Relaxed structures from a DFT study of interstitial H near the interface of pseudomorphic Si0.75Ge0.25 on Si(001)

They can include metastable forms and reference structures, such as a clean host or a free molecule. Learned potentials proposed many of the starting structures, and made any amorphous part.

A periodic cell (Ge30HSi210, charge -1), relaxed in r2SCAN:
241
Lattice="12.174 0 0 0 12.174 0 0 0 32.9198" pbc="T T T"
Si 7.914 0.6 0.691
Si 11.563 1.855 0.696
Si 3.037 3.033 0.714
Si 6.679 4.288 0.693
Ge 10.343 5.477 0.718
Si 1.828 6.686 0.712
Si 5.468 7.927 0.709
Ge 9.12 9.136 0.717
Ge 0.628 10.311 0.694
Si 4.268 11.566 0.718
Ge 0.011 0.027 2.091
Si 3.657 1.216 2.084
Ge 7.308 2.444 2.087
Si 10.967 3.634 2.109
Si 2.405 4.852 2.065
Si 6.104 6.109 2.059
Si 9.749 7.31 2.123
Si 1.228 8.482 2.112
Si 4.855 9.739 2.091
Si 8.471 10.979 2.091
Ge 4.247 5.498 3.442
Si 7.909 6.711 3.441
Si 1.861 0.611 3.472
Si 5.467 1.798 3.465
Si 9.161 3.031 3.48
Si 0.601 4.276 3.464
Si 11.578 7.896 3.48
Si 3.038 9.137 3.47
Si 6.669 10.354 3.465
Ge 10.305 11.568 3.5
Si 6.085 0.003 4.843
Si 3.61 7.32 4.846
Si 7.293 8.518 4.795
Si 10.971 9.71 4.834
Si 2.462 10.974 4.83
Si 9.717 1.244 4.896
Ge 1.206 2.435 4.873
Ge 4.866 3.627 4.88
Ge 8.529 4.879 4.857
Si 0.002 6.078 4.86
Si 7.884 0.64 6.226
Si 1.82 6.683 6.229
Ge 5.477 7.887 6.21
Ge 9.132 9.081 6.207
Ge 0.616 10.367 6.229
Si 4.258 11.615 6.206
Si 11.53 1.824 6.273
Si 3.027 3.049 6.287
Si 6.703 4.254 6.265
Si 10.379 5.465 6.255
Si 12.168 0.028 7.649
Si 3.651 1.225 7.624
Si 7.297 2.44 7.622
Si 10.952 3.648 7.641
Si 2.426 4.877 7.627
Si 6.078 6.055 7.628
Si 9.72 7.249 7.622
Si 1.206 8.498 7.589
Ge 4.877 9.786 7.606
Ge 8.534 10.976 7.618
Si 1.829 0.629 8.995
Si 5.472 1.853 8.985
Si 9.117 3.03 8.998
Si 0.608 4.261 9.001
Si 4.259 5.448 8.991
Si 7.903 6.648 8.979
Ge 11.551 7.915 9.007
Ge 3.001 9.144 9.007
Si 6.707 10.357 9.006
Si 10.369 11.575 9.028
Ge 6.11 0.027 10.382
Si 9.717 1.213 10.371
Si 1.247 2.452 10.365
Si 4.863 3.648 10.383
Si 8.479 4.841 10.36
Si 0.018 6.069 10.382
Ge 3.655 7.268 10.414
Ge 7.314 8.503 10.377
Si 10.945 9.761 10.416
Si 2.374 10.986 10.381
Ge 11.576 1.798 11.742
Ge 10.315 5.504 11.738
Si 7.941 0.627 11.797
Si 3.044 3.055 11.76
Si 6.682 4.25 11.761
Si 1.799 6.665 11.788
Si 5.5 7.877 11.793
Si 9.129 9.164 11.786
Si 0.599 10.342 11.773
Ge 4.217 11.577 11.771
Si 7.302 2.446 13.143
Si 9.695 7.335 13.139
Si 1.229 8.514 13.118
Si 3.618 1.248 13.15
Ge 10.949 3.656 13.182
Si 2.444 4.863 13.152
Si 6.092 6.064 13.155
Ge 4.89 9.712 13.185
Si 8.508 10.968 13.167
Si 12.165 12.139 13.16
Si 1.819 0.58 14.492
Si 9.084 3.065 14.541
Si 0.644 4.253 14.526
Si 4.263 5.481 14.526
Si 7.904 6.702 14.524
Ge 11.546 7.949 14.512
Si 3.016 9.098 14.524
Si 10.339 11.553 14.521
Ge 5.476 1.792 14.559
Si 6.71 10.388 14.584
Si 2.393 10.93 15.836
Ge 9.697 1.213 15.919
Ge 1.232 2.412 15.92
Si 4.875 3.679 15.909
Si 8.51 4.887 15.907
Ge 0.016 6.074 15.925
Si 3.654 7.299 15.905
Si 7.307 8.525 15.892
Si 10.938 9.772 15.931
Si 5.953 12.104 16.014
Si 7.836 0.573 17.281
Si 11.548 1.827 17.31
Si 3.08 3.081 17.294
Si 6.698 4.261 17.278
Si 10.324 5.468 17.291
Si 1.855 6.712 17.306
Si 5.498 7.899 17.259
Si 9.118 9.128 17.271
Si 0.613 10.367 17.265
Si 3.993 11.471 17.463
H 2.687 11.052 18.44
Si 0.013 0.006 18.644
Si 7.31 2.428 18.635
Si 6.091 6.082 18.638
Si 9.74 7.31 18.64
Si 1.229 8.547 18.634
Si 8.521 10.954 18.642
Si 3.669 1.284 18.668
Si 10.954 3.657 18.657
Si 2.442 4.884 18.657
Si 4.912 9.684 18.663
Si 1.843 0.62 19.992
Si 5.497 1.849 20.016
Si 9.128 3.04 20.006
Si 0.611 4.266 20.011
Si 4.269 5.486 20.017
Si 7.914 6.7 20.003
Si 11.577 7.917 19.991
Si 3.056 9.139 19.997
Si 6.716 10.334 20.012
Si 10.353 11.569 19.994
Si 9.74 1.214 21.365
Si 1.213 2.433 21.367
Si 4.876 3.662 21.379
Si 8.52 4.871 21.364
Si 0.004 6.095 21.364
Si 3.646 7.312 21.371
Si 7.312 8.518 21.38
Si 10.963 9.742 21.358
Si 2.447 10.967 21.353
Si 6.089 12.172 21.359
Si 7.913 0.606 22.724
Si 11.563 1.833 22.729
Si 3.039 3.05 22.726
Si 6.7 4.27 22.737
Si 10.35 5.481 22.723
Si 1.829 6.694 22.732
Si 5.477 7.912 22.729
Si 9.142 9.129 22.73
Si 0.62 10.354 22.717
Si 4.262 11.57 22.725
Si 0.001 0.002 24.082
Si 3.654 1.223 24.084
Si 7.307 2.434 24.087
Si 10.953 3.655 24.09
Si 2.433 4.87 24.093
Si 6.091 6.094 24.096
Si 9.746 7.304 24.091
Si 1.219 8.527 24.083
Si 4.873 9.744 24.085
Si 8.526 10.957 24.088
Si 1.826 0.613 25.444
Si 5.478 1.829 25.446
Si 4.261 5.481 25.449
Si 11.571 7.915 25.45
Si 3.046 9.136 25.444
Si 6.698 10.349 25.447
Si 10.351 11.569 25.448
Si 9.129 3.045 25.451
Si 0.607 4.262 25.451
Si 7.919 6.699 25.453
Si 6.086 0.002 26.807
Si 9.741 1.22 26.813
Si 1.217 2.437 26.811
Si 4.87 3.654 26.808
Si 8.52 4.869 26.813
Si 0.001 6.089 26.813
Si 3.652 7.309 26.806
Si 7.309 8.525 26.81
Si 10.958 9.742 26.81
Si 2.436 10.962 26.805
Si 7.91 0.611 28.17
Si 11.567 1.83 28.175
Si 3.046 3.047 28.17
Si 6.692 4.26 28.173
Si 10.346 5.477 28.172
Si 1.829 6.7 28.17
Si 5.48 7.913 28.165
Si 9.132 9.136 28.173
Si 0.612 10.351 28.168
Si 4.26 11.569 28.17
Si 0.005 0.002 29.53
Si 3.652 1.222 29.534
Si 7.299 2.433 29.535
Si 10.957 3.655 29.54
Si 2.437 4.874 29.53
Si 6.079 6.087 29.53
Si 9.734 7.303 29.528
Si 1.221 8.527 29.53
Si 4.872 9.738 29.524
Si 8.521 10.962 29.534
Si 1.828 0.611 30.896
Si 5.474 1.828 30.904
Si 9.124 3.041 30.895
Si 0.616 4.266 30.894
Si 4.256 5.482 30.901
Si 7.902 6.698 30.886
Si 11.564 7.91 30.88
Si 3.054 9.128 30.891
Si 6.691 10.351 30.89
Si 10.352 11.575 30.889
Si 8.495 4.868 32.241
Si 0.018 6.099 32.249
Si 7.275 8.517 32.245
Si 10.952 9.737 32.225
Si 2.472 10.962 32.243
Si 9.742 1.22 32.263
Si 1.219 2.439 32.258
Si 4.856 3.655 32.266
Si 3.649 7.306 32.269
Si 6.086 12.172 32.262

A periodic cell (Ge30HSi210, charge -1), relaxed in r2SCAN:
241
Lattice="12.174 0 0 0 12.174 0 0 0 32.9198" pbc="T T T"
Si 7.915 0.6 0.691
Si 11.563 1.855 0.696
Si 3.038 3.033 0.713
Si 6.68 4.288 0.693
Ge 10.343 5.476 0.717
Si 1.829 6.686 0.712
Si 5.47 7.927 0.709
Ge 9.121 9.136 0.716
Ge 0.629 10.31 0.694
Si 4.269 11.566 0.718
Ge 0.013 0.026 2.091
Si 3.659 1.216 2.083
Ge 7.309 2.444 2.086
Si 10.968 3.634 2.108
Si 2.408 4.851 2.064
Si 6.105 6.109 2.059
Si 9.751 7.31 2.122
Si 1.23 8.481 2.111
Si 4.857 9.739 2.091
Si 8.473 10.979 2.09
Ge 4.249 5.497 3.443
Si 7.911 6.71 3.441
Si 1.864 0.609 3.471
Si 5.469 1.797 3.464
Si 9.163 3.03 3.479
Si 0.604 4.274 3.462
Si 11.581 7.894 3.479
Si 3.04 9.135 3.47
Si 6.671 10.353 3.465
Ge 10.307 11.567 3.499
Si 6.087 0.003 4.843
Si 3.613 7.318 4.846
Si 7.296 8.516 4.795
Si 10.974 9.709 4.833
Si 2.466 10.973 4.83
Si 9.72 1.242 4.894
Ge 1.21 2.434 4.872
Ge 4.87 3.625 4.88
Ge 8.533 4.878 4.856
Si 0.007 6.076 4.859
Si 7.887 0.64 6.226
Si 1.823 6.68 6.23
Ge 5.481 7.883 6.21
Ge 9.136 9.08 6.207
Ge 0.62 10.364 6.228
Si 4.261 11.612 6.206
Si 11.534 1.821 6.271
Si 3.031 3.047 6.286
Si 6.708 4.252 6.265
Si 10.385 5.462 6.253
Si 0 0.025 7.646
Si 3.655 1.223 7.623
Si 7.305 2.439 7.623
Si 10.959 3.645 7.639
Si 2.429 4.873 7.628
Si 6.081 6.051 7.629
Si 9.727 7.247 7.619
Si 1.21 8.496 7.589
Ge 4.881 9.783 7.606
Ge 8.536 10.975 7.617
Si 1.833 0.626 8.994
Si 5.477 1.855 8.981
Si 9.128 3.026 9
Si 0.613 4.254 9.002
Si 4.263 5.44 8.993
Si 7.911 6.646 8.973
Ge 11.556 7.912 9.008
Ge 3.006 9.14 9.007
Si 6.71 10.354 9.006
Si 10.373 11.574 9.024
Ge 6.114 0.029 10.377
Si 9.736 1.21 10.374
Si 1.252 2.445 10.369
Si 4.863 3.64 10.389
Si 8.491 4.842 10.356
Si 0.024 6.063 10.381
Ge 3.659 7.262 10.413
Ge 7.321 8.498 10.373
Si 10.951 9.763 10.412
Si 2.379 10.983 10.379
Si 6.69 4.257 11.75
Ge 10.324 5.502 11.741
Si 7.949 0.628 11.785
Ge 11.597 1.777 11.76
Si 3.047 3.035 11.772
Si 1.804 6.655 11.787
Si 5.508 7.869 11.788
Si 9.138 9.159 11.781
Si 0.601 10.349 11.769
Ge 4.22 11.59 11.765
Si 7.319 2.455 13.124
Si 9.703 7.336 13.144
Si 1.232 8.515 13.095
Si 3.576 1.22 13.178
Ge 10.963 3.65 13.179
Si 2.45 4.852 13.151
Si 6.093 6.057 13.157
Ge 4.886 9.712 13.157
Si 8.525 10.973 13.153
Si 0.05 12.135 13.193
Ge 5.47 1.826 14.513
Si 9.093 3.071 14.536
Si 0.655 4.236 14.53
Si 4.264 5.471 14.53
Si 7.905 6.702 14.523
Ge 11.56 7.948 14.513
Si 3.028 9.068 14.489
Si 10.357 11.561 14.505
Si 1.874 0.445 14.604
Si 6.724 10.358 14.55
Ge 9.732 1.224 15.908
Ge 1.251 2.374 15.898
Si 4.874 3.672 15.914
Si 8.511 4.889 15.905
Ge 0.022 6.062 15.923
Si 3.65 7.299 15.893
Si 7.302 8.518 15.903
Si 10.92 9.779 15.919
Si 6.102 12.171 15.918
Si 2.515 10.691 16.093
H 2.948 9.386 17.084
Si 7.894 0.601 17.299
Si 11.569 1.845 17.305
Si 3.07 3.065 17.291
Si 6.693 4.277 17.273
Si 10.323 5.476 17.289
Si 1.857 6.718 17.296
Si 5.466 7.928 17.256
Si 9.115 9.131 17.275
Si 0.538 10.369 17.302
Si 4.3 11.607 17.298
Si 3.671 1.245 18.648
Si 7.299 2.446 18.639
Si 2.437 4.883 18.646
Si 6.083 6.107 18.63
Si 9.738 7.313 18.644
Si 1.218 8.548 18.628
Si 4.859 9.75 18.625
Si 12.152 0.02 18.659
Si 10.948 3.664 18.653
Si 8.511 10.95 18.654
Si 1.831 0.617 19.996
Si 5.484 1.842 20.019
Si 9.123 3.046 20.008
Si 0.608 4.272 20.005
Si 4.263 5.493 20.004
Si 7.908 6.706 20
Si 11.573 7.913 20
Si 3.039 9.148 19.993
Si 6.684 10.339 20.007
Si 10.336 11.569 20.015
Si 6.091 0.003 21.365
Si 9.728 1.22 21.374
Si 1.216 2.44 21.36
Si 4.872 3.67 21.372
Si 8.516 4.878 21.363
Si 12.167 6.093 21.369
Si 3.648 7.323 21.36
Si 7.306 8.527 21.372
Si 10.953 9.737 21.364
Si 2.437 10.965 21.364
Si 7.906 0.614 22.735
Si 11.563 1.832 22.723
Si 3.04 3.054 22.723
Si 6.696 4.272 22.733
Si 10.344 5.48 22.727
Si 1.824 6.704 22.722
Si 5.475 7.92 22.725
Si 9.132 9.134 22.731
Si 0.606 10.355 22.72
Si 4.261 11.576 22.724
Si 12.17 0.005 24.085
Si 3.65 1.227 24.084
Si 7.301 2.442 24.091
Si 10.953 3.655 24.088
Si 2.431 4.878 24.085
Si 6.085 6.097 24.091
Si 9.739 7.307 24.09
Si 1.215 8.53 24.084
Si 4.869 9.748 24.084
Si 8.52 10.961 24.092
Si 1.823 0.617 25.445
Si 5.474 1.833 25.449
Si 0.606 4.268 25.447
Si 4.258 5.484 25.447
Si 11.565 7.918 25.449
Si 3.042 9.139 25.444
Si 6.692 10.353 25.45
Si 9.128 3.046 25.451
Si 7.914 6.701 25.451
Si 10.346 11.572 25.451
Si 6.082 0.005 26.809
Si 9.737 1.222 26.815
Si 1.216 2.442 26.809
Si 4.866 3.658 26.809
Si 8.518 4.871 26.811
Si 12.172 6.092 26.811
Si 3.65 7.312 26.804
Si 7.305 8.527 26.81
Si 10.956 9.744 26.81
Si 2.433 10.965 26.806
Si 7.907 0.612 28.171
Si 11.566 1.834 28.173
Si 3.043 3.05 28.17
Si 6.691 4.262 28.172
Si 10.344 5.479 28.171
Si 1.827 6.703 28.168
Si 5.477 7.914 28.164
Si 9.13 9.137 28.172
Si 0.61 10.354 28.168
Si 4.257 11.571 28.171
Si 0.004 0.005 29.529
Si 3.65 1.225 29.535
Si 7.297 2.435 29.535
Si 10.955 3.657 29.54
Si 2.436 4.877 29.53
Si 6.078 6.088 29.529
Si 9.733 7.305 29.528
Si 1.22 8.529 29.53
Si 4.871 9.739 29.523
Si 8.52 10.963 29.534
Si 1.827 0.612 30.896
Si 5.473 1.829 30.903
Si 9.124 3.042 30.895
Si 0.615 4.268 30.894
Si 4.256 5.482 30.9
Si 7.902 6.699 30.886
Si 11.563 7.911 30.88
Si 3.053 9.128 30.891
Si 6.69 10.351 30.89
Si 10.351 11.576 30.888
Si 8.495 4.869 32.241
Si 0.018 6.1 32.248
Si 7.275 8.517 32.245
Si 10.953 9.738 32.224
Si 2.472 10.962 32.243
Si 9.742 1.22 32.262
Si 1.219 2.44 32.257
Si 4.856 3.656 32.266
Si 3.649 7.307 32.269
Si 6.086 12.173 32.261

A periodic cell (Ge30HSi210, charge -1), relaxed in r2SCAN:
241
Lattice="12.174 0 0 0 12.174 0 0 0 32.9198" pbc="T T T"
Si 7.916 0.597 0.69
Si 11.564 1.851 0.694
Si 3.039 3.03 0.713
Si 6.681 4.285 0.692
Ge 10.344 5.474 0.716
Si 1.83 6.683 0.71
Si 5.47 7.923 0.708
Ge 9.122 9.133 0.715
Ge 0.629 10.307 0.692
Si 4.27 11.563 0.717
Ge 0.012 0.024 2.089
Si 3.659 1.214 2.081
Ge 7.309 2.441 2.082
Si 10.967 3.632 2.105
Si 2.406 4.849 2.061
Si 6.105 6.107 2.055
Si 9.749 7.308 2.119
Si 1.23 8.479 2.108
Si 4.856 9.737 2.088
Si 8.473 10.977 2.087
Ge 4.246 5.499 3.437
Si 7.909 6.713 3.436
Si 1.862 0.613 3.467
Si 5.468 1.8 3.459
Si 9.161 3.032 3.475
Si 0.6 4.278 3.458
Si 11.578 7.898 3.475
Si 3.038 9.139 3.465
Si 6.67 10.355 3.459
Ge 10.305 11.571 3.496
Si 6.085 0.006 4.837
Ge 8.528 4.882 4.85
Si 3.608 7.322 4.837
Si 7.294 8.521 4.788
Si 10.971 9.713 4.827
Si 2.463 10.976 4.823
Si 9.717 1.247 4.891
Ge 1.204 2.438 4.864
Ge 4.865 3.629 4.872
Si 0 6.081 4.853
Si 7.883 0.647 6.219
Si 10.376 5.472 6.247
Si 1.818 6.69 6.219
Ge 5.476 7.893 6.198
Ge 9.132 9.087 6.2
Ge 0.616 10.374 6.22
Si 4.257 11.622 6.197
Si 11.53 1.833 6.266
Si 3.023 3.058 6.275
Si 6.701 4.26 6.257
Si 12.168 0.035 7.638
Si 3.647 1.235 7.609
Si 7.297 2.447 7.613
Si 10.951 3.659 7.632
Si 2.424 4.886 7.616
Si 6.078 6.062 7.615
Si 9.717 7.255 7.614
Si 1.203 8.505 7.579
Ge 4.877 9.792 7.593
Ge 8.533 10.982 7.608
Si 1.827 0.641 8.983
Si 5.464 1.868 8.966
Si 9.118 3.042 8.988
Si 0.607 4.278 8.992
Si 4.258 5.461 8.976
Si 7.899 6.658 8.969
Ge 11.549 7.925 8.997
Ge 3 9.154 8.993
Si 6.704 10.363 8.992
Si 10.369 11.585 9.017
Si 1.247 2.467 10.346
Ge 6.099 0.04 10.354
Si 9.722 1.225 10.356
Si 4.863 3.666 10.365
Si 8.482 4.854 10.35
Si 0.02 6.085 10.377
Ge 3.653 7.281 10.399
Ge 7.306 8.512 10.37
Si 10.944 9.771 10.403
Si 2.37 10.997 10.364
Ge 11.583 1.813 11.73
Si 3.042 3.083 11.734
Si 6.681 4.271 11.745
Ge 10.316 5.518 11.729
Si 7.926 0.649 11.758
Si 1.804 6.685 11.781
Si 5.49 7.885 11.787
Si 9.126 9.172 11.769
Si 0.598 10.356 11.757
Ge 4.213 11.59 11.751
Si 3.616 1.273 13.113
Si 7.314 2.465 13.114
Si 2.444 4.88 13.142
Si 9.69 7.347 13.13
Si 1.231 8.536 13.111
Si 8.492 10.993 13.114
Si 0.001 12.152 13.145
Ge 10.952 3.669 13.172
Si 6.089 6.074 13.15
Ge 4.868 9.722 13.176
Si 1.831 0.619 14.473
Ge 5.473 1.836 14.515
Si 9.082 3.086 14.526
Si 0.645 4.276 14.517
Si 4.26 5.485 14.522
Si 7.902 6.711 14.519
Ge 11.552 7.956 14.497
Si 3.006 9.106 14.545
Si 6.721 10.366 14.54
Si 10.311 11.593 14.465
Si 10.871 9.803 15.844
Si 2.461 10.998 15.829
Ge 9.706 1.235 15.898
Ge 1.228 2.434 15.907
Si 4.872 3.682 15.915
Si 8.506 4.9 15.901
Ge 0.01 6.086 15.925
Si 3.66 7.303 15.905
Si 7.31 8.531 15.896
Si 6.075 12.158 15.915
Si 0.485 10.689 17.012
Si 7.872 0.601 17.294
Si 11.542 1.872 17.297
Si 3.088 3.021 17.29
Si 6.698 4.273 17.275
Si 10.316 5.482 17.287
Si 1.893 6.614 17.296
Si 5.49 7.909 17.263
Si 9.123 9.143 17.277
Si 4.25 11.542 17.271
H 0.911 9.424 17.936
Si 3.671 1.19 18.642
Si 7.297 2.441 18.639
Si 6.095 6.088 18.643
Si 9.74 7.315 18.633
Si 4.874 9.722 18.63
Si 8.508 10.954 18.646
Si 12.147 0.073 18.659
Si 10.938 3.678 18.66
Si 2.461 4.814 18.667
Si 1.347 8.193 18.907
Si 1.838 0.597 20.003
Si 5.486 1.813 20.01
Si 9.123 3.035 20.011
Si 0.611 4.246 20.014
Si 4.279 5.467 20.018
Si 7.922 6.692 20.006
Si 6.691 10.332 20.008
Si 10.342 11.548 20.003
Si 11.536 7.854 20.066
Si 3.118 9.108 20.079
Si 9.741 1.203 21.368
Si 1.219 2.417 21.368
Si 4.88 3.638 21.376
Si 8.524 4.862 21.372
Si 12.171 6.043 21.405
Si 3.69 7.271 21.412
Si 7.311 8.51 21.376
Si 10.966 9.732 21.369
Si 2.438 10.95 21.376
Si 6.092 12.161 21.369
Si 7.919 0.59 22.733
Si 11.568 1.807 22.73
Si 3.047 3.034 22.729
Si 6.705 4.246 22.738
Si 1.834 6.679 22.74
Si 9.139 9.116 22.732
Si 0.616 10.333 22.734
Si 4.269 11.556 22.734
Si 10.342 5.445 22.757
Si 5.511 7.888 22.764
Si 3.657 1.207 24.093
Si 7.313 2.416 24.093
Si 10.958 3.621 24.109
Si 2.44 4.854 24.099
Si 6.109 6.063 24.114
Si 9.746 7.288 24.097
Si 1.225 8.507 24.098
Si 4.879 9.727 24.094
Si 8.53 10.94 24.095
Si 0.004 12.159 24.094
Si 1.83 0.599 25.453
Si 5.484 1.812 25.451
Si 9.134 3.018 25.463
Si 0.614 4.246 25.458
Si 4.269 5.463 25.457
Si 7.931 6.677 25.467
Si 11.571 7.9 25.456
Si 3.051 9.12 25.453
Si 6.702 10.335 25.455
Si 10.354 11.551 25.457
Si 9.742 1.199 26.825
Si 1.223 2.423 26.817
Si 4.877 3.637 26.815
Si 8.532 4.849 26.822
Si 0.004 6.073 26.816
Si 3.658 7.293 26.81
Si 7.311 8.508 26.816
Si 10.962 9.726 26.816
Si 2.44 10.948 26.811
Si 6.09 12.162 26.815
Si 7.912 0.596 28.181
Si 11.571 1.817 28.179
Si 3.051 3.034 28.175
Si 6.699 4.247 28.178
Si 10.354 5.461 28.179
Si 1.833 6.688 28.171
Si 5.483 7.901 28.171
Si 9.135 9.122 28.177
Si 0.616 10.339 28.172
Si 4.263 11.557 28.176
Si 3.656 1.211 29.539
Si 7.303 2.421 29.54
Si 10.963 3.642 29.546
Si 2.441 4.864 29.532
Si 6.084 6.074 29.532
Si 9.738 7.29 29.53
Si 1.225 8.515 29.532
Si 4.875 9.726 29.527
Si 8.524 10.947 29.54
Si 0.009 12.165 29.534
Si 1.831 0.603 30.898
Si 5.477 1.82 30.905
Si 9.128 3.033 30.897
Si 0.621 4.258 30.897
Si 4.26 5.473 30.901
Si 7.906 6.69 30.887
Si 11.567 7.902 30.881
Si 3.055 9.119 30.892
Si 6.693 10.341 30.892
Si 10.354 11.566 30.89
Si 8.497 4.861 32.242
Si 0.021 6.091 32.248
Si 7.277 8.509 32.246
Si 10.955 9.729 32.223
Si 2.474 10.954 32.243
Si 9.745 1.212 32.263
Si 1.223 2.431 32.258
Si 4.859 3.648 32.266
Si 3.651 7.298 32.268
Si 6.088 12.165 32.262
